Relaxed crystal structures

LiMnFeF6 (R3), relaxed in r2SCAN+U:
{"group": "R3", "cell": {"a": 5.106, "c": 14.397}, "sites": [["Fe", "3a", 0, 0, 0], ["Mn", "3a", 0, 0, 0.5053], ["Li", "3a", 0, 0, 0.3077], ["F", "9b", 0.2842, 0.9428, 0.0715], ["F", "9b", 0.6887, 0.0026, 0.9189]]}

LiMnFeF6 (R3), relaxed in HSE06:
{"group": "R3", "cell": {"a": 5.148, "c": 14.479}, "sites": [["Fe", "3a", 0, 0, 0], ["Mn", "3a", 0, 0, 0.5053], ["Li", "3a", 0, 0, 0.3066], ["F", "9b", 0.2737, 0.934, 0.0714], ["F", "9b", 0.693, 0.0071, 0.9199]]}

LiMnFeF6 (P21), relaxed in r2SCAN+U:
{"group": "P2_1", "cell": {"a": 5.157, "b": 5.397, "c": 7.724, "beta": 90.37}, "sites": [["Fe", "2a", 0.2445, 0, 0.7496], ["Mn", "2a", 0.7398, 0.5028, 0.7315], ["Li", "2a", 0.7613, 0.0319, -0.002], ["F", "2a", 0.8763, 0.4416, 0.0037], ["F", "2a", 0.6364, 0.5449, 0.4786], ["F", "2a", 0.4133, 0.3061, 0.8304], ["F", "2a", 0.0919, 0.6814, 0.7094], ["F", "2a", 0.9201, 0.1626, 0.7163], ["F", "2a", 0.5592, 0.8233, 0.8291]]}

LiMnFeF6 (R3), relaxed in r2SCAN+U:
{"group": "R3", "cell": {"a": 5.189, "c": 13.836}, "sites": [["Mn", "3a", 0, 0, 0], ["Fe", "3a", 0, 0, 0.5018], ["Li", "3a", 0, 0, 0.2995], ["F", "9b", 0.3015, 0.9363, 0.0779], ["F", "9b", 0.671, 0.0211, 0.9127]]}

LiMnFeF6 (R3), relaxed in HSE06:
{"group": "R3", "cell": {"a": 5.236, "c": 13.863}, "sites": [["Mn", "3a", 0, 0, 0], ["Fe", "3a", 0, 0, 0.502], ["Li", "3a", 0, 0, 0.299], ["F", "9b", 0.2928, 0.9273, 0.0784], ["F", "9b", 0.6726, 0.0261, 0.913]]}
